Relaxed crystal structures

Ag2CdSnS4 (Pmn21), relaxed in r2SCAN:
{"group": "Pmn2_1", "cell": {"a": 8.048, "b": 7.215, "c": 6.774}, "sites": [["Ag", "4b", 0.2463, 0.1711, 0], ["Cd", "2a", 0, 0.3468, 0.4853], ["Sn", "2a", 0, 0.6684, 0.9882], ["S", "2a", 0, 0.3559, 0.8629], ["S", "2a", 0, 0.6718, 0.3447], ["S", "4b", 0.2428, 0.8355, 0.874]]}
